Relaxed point defects in Li2PSe3 (C2/m)

Each is one defect in a periodic cell, named by the atoms that it adds and removes. Nearby atoms may have rearranged, and its site needn't be the most stable one. Unless it was free, the lattice is the bulk crystal's, which may come from another functional.

One interstitial P atom (Li16P9Se24, charge +6, atomic moments summing to 0.6 μB), loosely relaxed in r2SCAN+rVV10:
49
Lattice="-5.2609 -5.6064 6.8777 -5.2609 5.6064 6.8777 -7.7491 -5.6064 -7.1123" pbc="T T T"
P -7.684 -5.67 -6.04
Li -8.796 -3.774 -3.64
Se -11.014 -7.406 -1.957
Se -10.837 -3.781 -1.998
Se -7.743 -5.728 -1.894
Se -7.468 -1.876 -1.726
P -9.87 -5.637 -1.389
Li -9.769 -2.073 -0.423
Li -12.855 -7.5 -0.119
Li -6.619 -3.865 -0.106
Li -3.134 -1.829 -0.005
P -9.896 -5.607 0.839
P -6.139 -0.171 1.128
Se -12.017 -5.521 1.415
Se -8.842 -3.784 1.433
Se -11.692 -9.518 1.455
Se -8.977 -7.517 1.461
Se -11.668 -1.799 1.542
Se -5.329 -2.092 1.596
Se -1.99 -0.073 1.75
P -7.282 1.015 2.599
Se -10.468 -0.071 2.987
Li -11.175 -7.258 3.086
Li -10.914 -4.013 3.232
Li -7.363 -2.866 3.312
Li -14.113 -2.002 3.322
Li -3.944 -3.86 3.398
Li -8.183 -7.238 3.79
Se -6.576 -0.088 4.548
Se -15.986 -5.691 4.905
Se -9.786 -1.774 4.893
Se -9.755 1.831 4.928
Se -9.645 -5.523 5.078
Se -6.111 3.669 5.154
Se -6.044 -3.79 5.262
Se -12.691 -3.736 5.252
P -8.626 0.036 5.522
P -11.747 -5.635 5.756
Li -15.099 -3.619 6.345
Li -8.199 -3.974 6.642
Li -5.207 1.649 6.6
Li -11.9 -1.791 6.924
P -8.435 -0.033 7.769
Se -7.484 -1.964 8.179
Se -7.338 1.776 8.265
Se -10.511 -0.002 8.483
Se -10.546 -3.78 8.623
Li -9.255 -1.762 10.235
P -10.344 -0.092 12.596

One interstitial P atom (Li16P9Se24, charge +4, atomic moments summing to 0.5 μB), loosely relaxed in r2SCAN+rVV10:
49
Lattice="-5.2609 -5.6064 6.8777 -5.2609 5.6064 6.8777 -7.7491 -5.6064 -7.1123" pbc="T T T"
P -7.65 -5.684 -6.012
Li -8.811 -3.771 -3.626
Se -7.739 -5.665 -1.98
Se -10.885 -3.837 -1.969
Se -10.904 -7.488 -1.908
Se -7.485 -1.923 -1.776
P -9.844 -5.656 -1.369
Li -9.774 -2.079 -0.489
Li -6.545 -3.853 -0.154
Li -3.174 -1.842 0.017
P -9.869 -5.59 0.858
P -6.27 -0.119 1.03
Se -8.895 -7.5 1.447
Se -11.673 -9.518 1.468
Se -11.98 -5.579 1.469
Se -8.797 -3.786 1.463
Se -11.603 -1.809 1.489
Se -5.398 -2.015 1.558
Se -1.977 -0.09 1.744
P -7.565 1.082 2.234
Se -10.394 -0.049 3.024
Li -11.073 -7.283 3.143
Li -10.929 -3.947 3.222
Li -14.089 -1.999 3.295
Li -4.099 -3.844 3.384
Li -7.308 -2.45 3.4
Li -8.16 -7.307 3.816
Se -16.044 -5.683 4.871
Se -9.516 -1.836 4.907
Se -6.364 -0.104 4.935
Se -9.667 -5.548 5.03
Se -9.6 1.76 4.965
Se -12.769 -3.773 5.154
Se -6.125 3.629 5.221
Se -6.127 -3.814 5.279
P -8.413 -0.023 5.603
P -11.79 -5.65 5.668
Li -15.047 -3.681 6.431
Li -8.301 -3.919 6.686
Li -11.811 -1.805 6.704
Li -5.268 1.597 6.703
Li -5.237 -1.781 6.834
P -8.449 -0.068 7.843
Se -7.491 -1.987 8.331
Se -7.41 1.783 8.377
Se -10.694 -3.715 8.461
Se -10.555 -0.038 8.478
Li -9.367 -1.848 10.239
P -10.383 -0.094 12.621

One interstitial P atom (Li16P9Se24, charge -2, atomic moments summing to 0.6 μB), loosely relaxed in r2SCAN+rVV10:
49
Lattice="-5.2609 -5.6064 6.8777 -5.2609 5.6064 6.8777 -7.7491 -5.6064 -7.1123" pbc="T T T"
P -7.697 -5.576 -6.058
Li -8.771 -3.576 -3.713
Se -10.809 -7.364 -1.898
Se -7.65 -5.524 -1.925
Se -7.583 -1.931 -1.94
Se -10.71 -3.695 -1.646
P -9.729 -5.586 -1.234
Li -9.662 -1.94 -0.152
Li -6.524 -3.677 -0.046
Li -3.403 -1.835 -0.004
P -6.621 -0.181 0.823
P -9.706 -5.68 0.987
Se -11.901 -9.321 1.339
Se -11.97 -1.842 1.372
Se -8.566 -7.51 1.455
Se -11.835 -5.686 1.532
Se -8.763 -0.194 1.457
Se -8.706 -3.815 1.571
Se -5.494 -1.978 1.717
Se -2.105 0.238 1.765
Se -4.488 1.343 2.926
Li -14.043 -1.67 3.148
Li -7.858 1.681 3.129
Li -10.817 -3.789 3.239
Li -10.779 -7.498 3.281
Li -4.346 -3.814 3.331
Li -7.528 -1.78 3.325
Se -12.982 -3.648 4.668
Se -16.211 -5.603 4.798
Se -6.525 0.194 4.861
Se -9.805 -5.601 4.987
Se -9.565 -1.867 5.086
Se -9.687 1.872 5.148
Se -6.317 -3.717 5.158
Se -6.384 3.822 5.166
P -11.973 -5.567 5.524
P -8.595 0.027 5.654
Li -11.848 -1.948 6.425
Li -14.965 -3.714 6.569
Li -5.222 -1.865 6.772
Li -5.33 1.945 6.781
Li -8.731 -3.686 6.88
P -8.506 0.016 7.88
P -11.168 -3.82 8.167
Se -7.397 -1.81 8.352
Se -7.487 1.875 8.438
Se -10.603 -0.092 8.511
Li -9.574 -1.801 10.245
P -10.559 0.031 12.589

One interstitial Se atom (Li16P8Se25, charge +2), relaxed in r2SCAN+rVV10:
49
Lattice="-5.2609 -5.6064 6.8777 -5.2609 5.6064 6.8777 -7.7491 -5.6064 -7.1123" pbc="T T T"
P -7.747 -5.616 -6.026
Li -8.742 -3.74 -3.648
Se -7.646 -5.618 -1.884
Se -10.773 -7.485 -1.78
Se -10.766 -3.744 -1.774
Se -7.691 -1.881 -1.702
P -9.745 -5.618 -1.272
Li -12.969 -7.335 -0.266
Li -12.968 -3.908 -0.266
Li -6.42 -3.718 -0.181
Li -9.784 -1.732 -0.146
Li -3.336 -1.905 -0.006
P -9.816 -5.613 0.972
P -6.57 -0.007 1.05
Se -11.983 -9.353 1.356
Se -11.99 -1.884 1.352
Se -11.894 -5.609 1.592
Se -5.546 -1.881 1.589
Se -8.655 -7.384 1.673
Se -8.653 -3.84 1.663
Se -8.676 -0.007 1.694
Se -2.097 -0.005 1.695
Li -14.009 -1.892 3.227
Se -7.508 -5.614 3.348
Li -4.074 -3.72 3.276
Li -7.503 -1.662 3.345
Li -7.506 1.642 3.347
Li -10.931 -7.509 3.422
Li -10.932 -3.706 3.415
Se -16.125 -5.629 4.865
Se -9.877 -5.612 5.026
Se -6.345 -3.839 5.024
Se -6.333 -0.01 4.995
Se -6.363 3.83 5.021
Se -9.461 -1.886 5.102
Se -9.466 1.862 5.103
Se -12.948 -3.731 5.182
P -8.439 -0.011 5.642
P -11.957 -5.611 5.718
Li -15.054 -3.912 6.708
Li -11.67 -1.901 6.704
Li -8.59 -3.719 6.872
P -8.313 -0.01 7.851
Se -7.317 -1.887 8.392
Se -7.319 1.868 8.388
Se -10.809 -3.739 8.471
Se -10.393 -0.008 8.548
Li -9.331 -1.922 10.15
P -10.453 -0.009 12.597

One interstitial Se atom (Li16P8Se25, charge +4), relaxed in r2SCAN+rVV10:
49
Lattice="-5.2609 -5.6064 6.8777 -5.2609 5.6064 6.8777 -7.7491 -5.6064 -7.1123" pbc="T T T"
P -7.709 -5.546 -5.91
Li -8.73 -3.853 -3.581
Se -10.886 -7.331 -1.767
Se -7.632 -5.612 -1.844
Se -10.799 -3.713 -1.692
Se -7.593 -1.892 -1.675
P -9.702 -5.62 -1.172
Li -13.047 -7.469 -0.133
Li -6.389 -3.835 -0.051
Se -9.776 -1.907 -0.016
Li -3.233 -1.885 0.076
P -9.73 -5.622 1.05
P -6.524 -0.02 1.109
Se -11.956 -1.906 1.475
Se -11.976 -9.317 1.57
Se -8.557 -7.342 1.635
Se -11.821 -5.576 1.614
Se -8.642 -3.714 1.566
Se -5.531 -1.875 1.632
Se -8.682 -0.001 1.681
Se -2.04 -0.068 1.864
Li -14.077 -5.661 3.281
Li -4.382 -3.61 3.331
Li -10.486 -7.661 3.366
Li -14.157 -1.775 3.439
Li -10.745 -3.723 3.462
Li -7.521 -1.819 3.508
Li -7.4 1.931 3.637
Se -9.727 -5.676 5.087
Se -12.882 -3.808 5.105
Se -16.106 -5.597 5.183
Se -6.202 -3.747 5.234
Se -6.416 -0.047 5.174
Se -9.54 -1.885 5.263
Se -9.504 1.867 5.273
Se -6.268 3.743 5.313
P -11.797 -5.591 5.756
P -8.518 -0.025 5.799
Li -11.724 -1.859 6.768
Li -8.483 -3.707 6.942
Li -15.03 -3.579 6.854
Li -5.362 1.813 6.935
P -8.512 -0.015 8.045
Se -10.868 -3.742 8.565
Se -7.43 -1.833 8.664
Se -10.597 -0.033 8.687
Se -7.456 1.816 8.681
Li -9.579 -1.89 10.326
P -10.548 -0.009 12.727

One interstitial Se atom (Li16P8Se25, charge -2), relaxed in r2SCAN+rVV10:
49
Lattice="-5.2609 -5.6064 6.8777 -5.2609 5.6064 6.8777 -7.7491 -5.6064 -7.1123" pbc="T T T"
P -7.676 -5.605 -6.03
Li -8.636 -3.864 -3.646
Se -10.708 -7.449 -2.092
Se -10.708 -3.758 -2.083
Se -7.574 -5.605 -2.027
Se -7.236 -1.781 -1.77
P -9.709 -5.605 -1.328
Li -9.721 -1.814 -0.469
Li -6.451 -3.791 -0.213
Li -3.695 -2.202 0.394
Se -8.677 -7.649 0.971
Se -8.691 -3.572 0.996
P -9.637 -5.615 1.092
Se -11.925 -5.621 1.173
Se -11.907 -9.332 1.312
Se -11.902 -1.873 1.32
P -6.735 0.004 1.288
Se -8.876 0.008 1.512
Se -1.982 0.008 1.784
Se -5.82 -1.916 1.936
Li -11.142 -7.322 2.998
Li -11.165 -3.953 2.989
Li -13.896 -1.738 3.23
Se -9.343 -5.626 3.406
Li -4.195 -3.666 3.384
Li -8.047 -3.367 3.406
Se -16.148 -5.61 4.799
Se -12.481 -3.808 5.106
Se -6.353 0.006 5.116
Se -6.19 -3.718 5.162
Se -9.514 -1.847 5.17
Se -9.516 1.858 5.171
Se -6.19 3.722 5.166
P -8.425 0.005 5.675
P -11.554 -5.601 5.983
Se -9.378 -5.609 6.222
Li -14.978 -3.795 6.39
Li -11.692 -1.806 6.673
Li -5.132 -1.848 6.662
Li -5.138 1.854 6.682
Li -8.932 -3.407 7.263
P -8.435 0.006 7.932
Se -7.406 -1.834 8.533
Se -7.409 1.848 8.533
Se -10.548 0.008 8.565
Se -11.071 -3.683 8.808
Li -13.281 -2.285 10.251
Li -9.456 -1.929 10.266
P -10.5 0.001 12.588

One interstitial Se atom (Li16P8Se25, charge +3, atomic moments summing to 0.7 μB), relaxed in r2SCAN+rVV10:
49
Lattice="-5.2609 -5.6064 6.8777 -5.2609 5.6064 6.8777 -7.7491 -5.6064 -7.1123" pbc="T T T"
P -7.722 -5.578 -5.924
Li -8.76 -3.916 -3.566
Se -10.936 -3.981 -1.972
Se -7.659 -5.64 -1.845
Se -10.788 -7.56 -1.697
Se -7.63 -1.855 -1.661
P -9.764 -5.685 -1.25
Li -13.039 -7.506 -0.182
Li -6.422 -3.782 -0.072
Se -9.865 -1.919 -0.014
Li -3.257 -1.878 0.081
P -9.765 -5.606 0.985
P -6.467 0.065 1.177
Se -11.979 -1.946 1.444
Se -8.721 -3.669 1.526
Se -11.985 -9.357 1.574
Se -11.857 -5.603 1.569
Se -5.527 -1.856 1.639
Se -8.61 -7.307 1.656
Se -2.047 -0.095 1.852
Se -8.523 0.217 1.905
Li -14.051 -5.595 3.325
Li -10.569 -7.609 3.378
Li -4.369 -3.51 3.381
Li -14.141 -1.831 3.431
Li -10.749 -3.768 3.464
Li -7.502 -1.733 3.482
Li -7.334 1.911 3.56
Se -9.737 -5.684 5.095
Se -16.141 -5.615 5.155
Se -12.862 -3.789 5.161
Se -6.275 -3.773 5.238
Se -6.397 -0.02 5.217
Se -9.519 -1.87 5.26
Se -9.498 1.88 5.273
Se -6.294 3.734 5.302
P -11.797 -5.59 5.81
P -8.512 -0.007 5.806
Li -11.712 -1.843 6.836
Li -14.963 -3.668 6.946
Li -8.459 -3.717 6.924
Li -5.332 1.798 6.894
P -8.504 0.01 8.051
Se -10.625 -3.722 8.522
Se -7.414 -1.795 8.686
Se -10.591 0.029 8.691
Se -7.448 1.846 8.669
Li -9.583 -1.826 10.342
P -10.569 -0.014 12.713

One interstitial Se atom (Li16P8Se25, charge +1, atomic moments summing to 0.7 μB), loosely relaxed in r2SCAN+rVV10:
49
Lattice="-5.2609 -5.6064 6.8777 -5.2609 5.6064 6.8777 -7.7491 -5.6064 -7.1123" pbc="T T T"
P -7.723 -5.618 -5.987
Li -8.767 -3.728 -3.661
Se -7.662 -5.596 -1.887
Se -10.85 -3.802 -1.885
Se -10.746 -7.523 -1.792
Se -7.642 -1.899 -1.729
P -9.774 -5.614 -1.312
Li -9.821 -1.812 -0.259
Li -12.936 -3.813 -0.163
Li -6.473 -3.707 -0.115
Li -3.274 -1.917 -0.072
P -9.848 -5.519 0.922
P -6.553 -0.011 1.056
Se -12.01 -9.316 1.372
Se -11.926 -5.652 1.55
Se -8.904 -3.632 1.504
Se -11.906 -1.822 1.464
Se -8.666 -7.29 1.629
Se -5.5 -1.872 1.58
Se -8.654 -0.021 1.703
Se -2.085 -0.029 1.703
Li -13.99 -1.899 3.241
Se -7.503 -5.615 3.346
Li -4.115 -3.733 3.323
Li -7.484 -1.759 3.343
Li -7.524 1.739 3.348
Li -10.893 -7.498 3.369
Li -10.92 -3.757 3.392
Se -16.089 -5.579 4.906
Se -9.827 -5.629 4.991
Se -6.354 0.001 4.989
Se -6.34 -3.941 5.064
Se -9.47 -1.892 5.107
Se -9.508 1.854 5.111
Se -12.925 -3.749 5.18
Se -6.104 3.614 5.188
P -8.455 -0.008 5.635
P -11.923 -5.627 5.721
Li -11.691 -1.89 6.719
Li -15.033 -3.865 6.756
Li -5.235 -1.76 6.815
Li -8.576 -3.736 6.852
P -8.346 0.004 7.847
Se -7.344 -1.875 8.389
Se -7.367 1.883 8.419
Se -10.798 -3.734 8.463
Se -10.441 0.004 8.577
Li -9.347 -1.867 10.177
P -10.419 -0.106 12.647

One interstitial Se atom (Li16P8Se25, charge -1, atomic moments summing to 0.6 μB), relaxed in r2SCAN+rVV10:
49
Lattice="-5.2609 -5.6064 6.8777 -5.2609 5.6064 6.8777 -7.7491 -5.6064 -7.1123" pbc="T T T"
P -7.706 -5.605 -6.02
Li -8.682 -3.838 -3.668
Se -10.732 -7.453 -2.026
Se -7.605 -5.601 -2.01
Se -10.74 -3.758 -2.025
Se -7.263 -1.803 -1.812
P -9.728 -5.603 -1.372
Li -9.75 -1.798 -0.431
Li -6.443 -3.756 -0.171
Li -3.567 -2.187 0.284
P -9.69 -5.609 0.916
Se -8.699 -7.627 1.042
Se -8.725 -3.58 1.058
Se -11.92 -5.614 1.244
Se -11.938 -9.341 1.347
P -6.709 0 1.266
Se -11.936 -1.864 1.352
Se -8.844 0.001 1.536
Se -5.736 -1.905 1.847
Se -2.027 0.007 1.777
Li -11.016 -7.336 2.999
Li -11.009 -3.911 2.991
Li -13.938 -1.76 3.21
Li -4.216 -3.696 3.378
Li -7.984 -3.333 3.436
Se -9.225 -5.631 3.57
Se -16.157 -5.607 4.815
Se -12.515 -3.796 5.061
Se -9.53 -1.84 5.146
Se -6.345 0.001 5.097
Se -9.533 1.842 5.147
Se -6.187 -3.703 5.192
Se -6.186 3.705 5.193
P -8.422 0.001 5.653
P -11.659 -5.603 5.94
Se -9.426 -5.605 6.073
Li -15.009 -3.809 6.448
Li -11.687 -1.837 6.7
Li -5.196 -1.84 6.743
Li -5.2 1.841 6.752
Li -8.818 -3.417 7.159
P -8.459 0.004 7.914
Se -7.418 -1.825 8.533
Se -7.42 1.833 8.532
Se -10.571 0.005 8.557
Se -10.999 -3.7 8.723
Li -13.23 -2.326 10.295
Li -9.477 -1.903 10.257
P -10.508 0 12.602

Li in place of one P atom (Li17P7Se24, charge +2), loosely relaxed in r2SCAN+rVV10:
48
Lattice="-5.2609 -5.6064 6.8777 -5.2609 5.6064 6.8777 -7.7491 -5.6064 -7.1123" pbc="T T T"
Se -8.142 -5.541 -5.855
Li -8.685 -3.044 -3.621
Se -10.847 -7.428 -1.974
Se -10.76 -3.714 -1.962
Se -7.664 -5.65 -1.723
Se -7.587 -1.829 -1.695
P -9.813 -5.597 -1.365
Li -13.003 -7.411 -0.23
Li -3.521 -2.035 -0.183
Li -9.851 -1.934 -0.127
Li -6.611 -3.74 -0.04
P -9.872 -5.597 0.894
P -6.494 -0.004 1.051
Se -11.912 -9.381 1.497
Se -9.001 -7.527 1.525
Se -11.985 -5.498 1.507
Se -8.812 -3.786 1.524
Se -12.195 -1.89 1.545
Se -8.636 0.073 1.547
Se -5.52 -1.881 1.599
Li -10.927 -7.256 3.29
Li -10.718 -3.916 3.326
Li -14.077 -2.604 3.321
Li -7.588 -1.861 3.319
Li -10.998 -0.089 3.291
Li -7.544 1.896 3.301
Li -4.366 -3.725 3.396
Se -16.311 -5.632 4.952
Se -9.724 -1.785 5.04
Se -6.507 -0.023 5.027
Se -9.672 1.801 5.022
Se -9.68 -5.662 5.052
Se -12.708 -3.683 5.171
Se -6.445 3.779 5.244
Se -6.373 -3.689 5.251
P -11.775 -5.6 5.694
P -8.597 -0.002 5.656
Li -15.06 -3.68 6.551
Li -8.757 -3.619 6.613
Li -5.275 1.848 6.746
Li -11.888 -1.896 6.989
P -8.591 -0.016 7.902
Se -7.6 -1.903 8.401
Se -7.525 1.829 8.388
Se -10.668 -3.803 8.492
Se -10.675 0.029 8.567
Li -9.656 -1.876 10.295
P -10.674 0.024 12.596

Li in place of one P atom (Li17P7Se24, charge +4), relaxed in r2SCAN+rVV10:
48
Lattice="-5.2609 -5.6064 6.8777 -5.2609 5.6064 6.8777 -7.7491 -5.6064 -7.1123" pbc="T T T"
Se -8.113 -5.557 -4.423
Se -10.83 -7.482 -1.968
Se -10.86 -3.703 -1.938
Se -7.724 -5.589 -1.779
Se -7.476 -1.901 -1.698
P -9.915 -5.588 -1.367
Li -9.724 -1.966 -0.187
Li -3.543 -1.947 -0.189
Li -6.529 -3.696 -0.021
P -9.839 -5.607 0.897
P -6.495 -0.025 1.031
Se -8.854 -7.473 1.46
Se -11.959 -5.589 1.509
Se -8.821 -3.77 1.469
Se -8.658 -0.003 1.461
Se -5.509 -1.884 1.587
Se -12.185 -9.316 1.768
Se -12.282 -1.851 1.776
Li -10.547 0.108 3.23
Li -14.23 -7.939 3.304
Li -10.844 -7.383 3.267
Li -10.806 -3.824 3.263
Li -4.364 -3.554 3.26
Li -14.221 -3.103 3.334
Li -7.616 -1.912 3.281
Li -7.583 1.895 3.256
Se -16.246 -5.588 4.848
Se -9.678 -5.626 4.999
Se -9.712 -1.776 4.978
Se -6.497 -0.012 4.956
Se -9.671 1.818 5.024
Se -12.737 -3.736 5.187
Se -6.389 -3.761 5.32
Se -6.381 3.747 5.274
P -8.587 -0.001 5.601
P -11.754 -5.622 5.677
Li -14.983 -3.658 6.648
Li -8.84 -3.668 6.584
Li -5.308 1.664 6.713
Li -5.282 -1.693 6.776
Li -11.785 -1.978 6.954
P -8.628 -0.024 7.827
Se -7.572 -1.897 8.244
Se -7.546 1.827 8.292
Se -10.698 -3.82 8.472
Se -10.698 -0.026 8.52
Li -9.665 -2.034 10.134
P -10.622 -0.003 12.188

Li in place of one P atom (Li17P7Se24, charge -2), relaxed in r2SCAN+rVV10:
48
Lattice="-5.2609 -5.6064 6.8777 -5.2609 5.6064 6.8777 -7.7491 -5.6064 -7.1123" pbc="T T T"
Li -8.585 -3.91 -3.844
Se -10.731 -7.461 -1.942
Se -10.728 -3.752 -1.946
Se -7.634 -5.613 -1.848
Se -7.683 -1.814 -1.769
P -9.758 -5.607 -1.328
Li -6.55 -3.67 -0.16
Li -3.276 -1.895 -0.168
Li -12.866 -7.731 -0.034
Li -12.867 -3.483 -0.039
Li -9.969 -1.921 0.05
P -9.72 -5.604 0.921
P -6.472 0.001 0.987
Se -1.799 0.003 1.038
Se -11.845 -5.607 1.428
Se -8.629 -7.408 1.478
Se -8.628 -3.799 1.472
Se -5.462 -1.855 1.562
Se -8.587 0.013 1.585
Se -11.865 -9.255 1.681
Se -11.867 -1.962 1.679
Li -11.131 -0.006 2.892
Li -11.062 -7.469 3.1
Li -11.066 -3.749 3.1
Li -13.831 -1.72 3.062
Li -7.598 -1.877 3.309
Li -7.585 1.877 3.316
Li -4.274 -3.945 3.552
Se -9.782 -5.613 4.926
Se -6.496 -0.008 5.023
Se -12.933 -3.785 5.117
Se -6.362 -3.668 5.106
Se -9.665 -1.804 5.068
Se -9.656 1.81 5.069
Se -6.355 3.675 5.109
Se -16.545 -5.602 5.351
P -11.855 -5.607 5.623
P -8.576 0 5.68
P -5.769 -5.601 6.04
Li -8.54 -3.713 6.702
Li -11.805 -1.935 6.738
Li -15.23 -3.676 6.927
P -8.517 0.003 7.923
Se -10.708 -3.762 8.446
Se -7.513 -1.857 8.483
Se -7.508 1.859 8.484
Se -10.612 0.009 8.555
Li -9.533 -1.64 10.432

Li in place of one P atom (Li17P7Se24, charge -4), relaxed in r2SCAN+rVV10:
48
Lattice="-5.2609 -5.6064 6.8777 -5.2609 5.6064 6.8777 -7.7491 -5.6064 -7.1123" pbc="T T T"
Li -7.696 -5.608 -5.773
Li -8.74 -3.994 -3.927
Se -10.753 -7.476 -1.858
Se -7.652 -5.614 -1.943
Se -10.75 -3.737 -1.857
Se -7.593 -1.828 -1.802
P -9.75 -5.608 -1.312
Li -6.532 -3.715 -0.232
Li -12.893 -7.768 -0.089
Li -12.888 -3.437 -0.079
Li -9.96 -1.877 0.018
Li -3.09 -1.726 -0.014
P -9.712 -5.604 0.929
P -6.54 0.001 1.024
Se -8.6 -7.409 1.468
Se -11.809 -5.603 1.504
Se -8.594 -3.803 1.464
Se -5.573 -1.898 1.557
Se -8.643 0.002 1.645
Se -11.87 -9.23 1.672
Se -11.855 -1.976 1.678
Se -2.33 -0.004 1.736
Li -13.995 -1.619 2.952
Li -10.97 -7.535 3.12
Li -10.968 -3.68 3.122
Li -4.234 -3.836 3.444
Li -7.501 -1.936 3.394
Li -7.497 1.935 3.395
Se -16.163 -5.607 4.813
Se -9.721 -5.611 5.012
Se -6.43 -0.006 5.043
Se -12.853 -3.777 5.079
Se -6.258 -3.723 5.067
Se -9.544 1.861 5.15
Se -6.254 3.72 5.067
Se -9.547 -1.862 5.151
P -11.822 -5.607 5.656
P -8.514 -0.002 5.689
Li -11.794 -1.894 6.656
Li -8.351 -3.885 6.867
Li -15.228 -3.725 6.899
P -8.465 0.001 7.93
Se -10.83 -3.711 8.438
Se -7.482 -1.892 8.485
Se -10.587 0.004 8.502
Se -7.485 1.895 8.487
Li -9.489 -1.769 10.325
P -10.532 0 12.765

Li in place of one P atom (Li17P7Se24, charge +1, atomic moments summing to 0.6 μB), loosely relaxed in r2SCAN+rVV10:
48
Lattice="-5.2609 -5.6064 6.8777 -5.2609 5.6064 6.8777 -7.7491 -5.6064 -7.1123" pbc="T T T"
Se -8.459 -5.456 -5.923
Li -8.796 -2.934 -3.598
Se -10.758 -7.461 -2.015
Se -10.781 -3.743 -1.941
Se -7.637 -5.605 -1.757
Se -7.527 -1.902 -1.66
P -9.787 -5.61 -1.373
Li -3.473 -2.028 -0.241
Li -12.94 -3.645 -0.102
Li -9.906 -1.935 -0.071
Li -6.577 -3.767 -0.009
P -9.836 -5.652 0.89
P -6.45 -0.003 1.041
Se -12.247 -9.346 1.528
Se -8.898 -7.554 1.484
Se -11.954 -5.705 1.479
Se -8.816 -3.827 1.521
Se -11.932 -1.975 1.614
Se -5.414 -1.843 1.583
Se -8.578 -0.025 1.606
Li -10.966 -3.841 3.176
Li -11.094 -0.098 3.157
Li -10.884 -7.338 3.278
Li -13.835 -2.313 3.296
Li -7.525 -1.836 3.31
Li -7.53 1.929 3.317
Li -4.338 -3.789 3.408
Se -9.715 -5.581 4.989
Se -9.643 -1.784 5.013
Se -9.695 1.786 5.041
Se -16.368 -5.593 5.076
Se -6.403 -3.712 5.088
Se -6.469 0.068 5.075
Se -12.879 -3.792 5.197
Se -6.411 3.713 5.276
P -11.792 -5.611 5.683
P -8.57 0.012 5.669
P -5.497 -5.576 5.792
Li -8.655 -3.605 6.6
Li -15.193 -3.735 6.673
Li -5.263 -1.854 6.757
Li -11.859 -1.919 6.859
P -8.593 0.003 7.916
Se -10.659 -3.774 8.45
Se -7.532 -1.845 8.387
Se -7.574 1.843 8.495
Se -10.681 -0.042 8.565
Li -9.645 -1.836 10.331

Li in place of one P atom (Li17P7Se24, charge -1, atomic moments summing to 0.6 μB), relaxed in r2SCAN+rVV10:
48
Lattice="-5.2609 -5.6064 6.8777 -5.2609 5.6064 6.8777 -7.7491 -5.6064 -7.1123" pbc="T T T"
Li -8.566 -3.836 -3.757
Se -10.742 -7.461 -1.968
Se -10.741 -3.75 -1.96
Se -7.645 -5.616 -1.804
Se -7.673 -1.817 -1.76
P -9.787 -5.607 -1.331
Li -3.285 -1.894 -0.159
Li -12.899 -7.699 -0.076
Li -6.564 -3.662 -0.127
Li -12.896 -3.493 -0.063
Li -9.936 -1.896 -0.04
P -9.778 -5.609 0.92
P -6.461 0.002 0.991
Se -1.632 0.037 1.072
Se -11.906 -5.603 1.431
Se -8.769 -7.463 1.497
Se -8.717 -3.792 1.498
Se -11.842 -9.337 1.635
Se -5.452 -1.852 1.557
Se -8.578 0.011 1.575
Se -11.834 -1.894 1.656
Li -11.021 -0.015 3.047
Li -11.05 -3.755 3.138
Li -13.815 -1.776 3.114
Li -11.076 -7.448 3.153
Li -7.574 -1.867 3.312
Li -7.557 1.866 3.318
Li -4.297 -3.921 3.514
Se -9.769 -5.615 4.928
Se -6.485 -0.004 5.03
Se -12.914 -3.774 5.113
Se -6.366 -3.662 5.108
Se -9.661 -1.808 5.068
Se -9.652 1.813 5.064
Se -6.375 3.68 5.119
Se -16.524 -5.612 5.277
P -11.837 -5.604 5.63
P -8.571 -0.001 5.671
P -5.73 -5.596 5.989
Li -8.545 -3.706 6.703
Li -15.195 -3.731 6.796
Li -11.827 -1.949 6.779
P -8.543 0.003 7.915
Se -10.692 -3.764 8.441
Se -7.528 -1.849 8.483
Se -7.523 1.85 8.486
Se -10.64 0.011 8.554
Li -9.564 -1.67 10.394

Li in place of one P atom (Li17P7Se24, charge -3, atomic moments summing to 0.6 μB), loosely relaxed in r2SCAN+rVV10:
48
Lattice="-5.2609 -5.6064 6.8777 -5.2609 5.6064 6.8777 -7.7491 -5.6064 -7.1123" pbc="T T T"
Li -8.734 -4.068 -4.046
Se -10.729 -7.468 -1.946
Se -10.724 -3.742 -1.947
Se -7.625 -5.614 -1.846
Se -7.588 -1.83 -1.813
P -9.764 -5.606 -1.348
Li -6.554 -3.669 -0.155
Li -12.928 -7.709 -0.112
Li -12.925 -3.496 -0.111
Li -9.965 -1.844 -0.07
Li -3.225 -1.84 -0.137
P -9.731 -5.605 0.905
P -6.476 0.001 0.992
Se -2.098 -0.003 1.339
Se -11.855 -5.603 1.433
Se -11.938 -9.323 1.544
Se -8.681 -7.437 1.471
Se -8.676 -3.776 1.468
Se -11.93 -1.889 1.549
Se -5.488 -1.869 1.573
Se -8.583 0.01 1.587
Li -13.992 -1.545 2.835
Li -11.181 0.002 2.887
Li -11.089 -7.555 3.022
Li -11.088 -3.658 3.025
Li -7.459 -1.956 3.432
Li -7.451 1.954 3.434
Li -4.332 -4.019 3.635
Se -9.715 -5.613 4.958
Se -12.841 -3.771 5.07
Se -9.63 -1.82 5.063
Se -6.47 -0.005 5.061
Se -9.627 1.822 5.062
Se -16.301 -5.606 5.151
Se -6.299 -3.749 5.274
Se -6.298 3.753 5.275
P -11.795 -5.607 5.615
P -8.56 0 5.679
P -5.506 -5.603 6.421
Li -8.486 -3.771 6.74
Li -11.811 -1.938 6.738
Li -15.227 -3.757 6.806
P -8.549 0.002 7.931
Se -10.738 -3.744 8.455
Se -7.559 -1.856 8.497
Se -10.662 0.007 8.525
Se -7.556 1.859 8.498
Li -9.594 -1.58 10.513
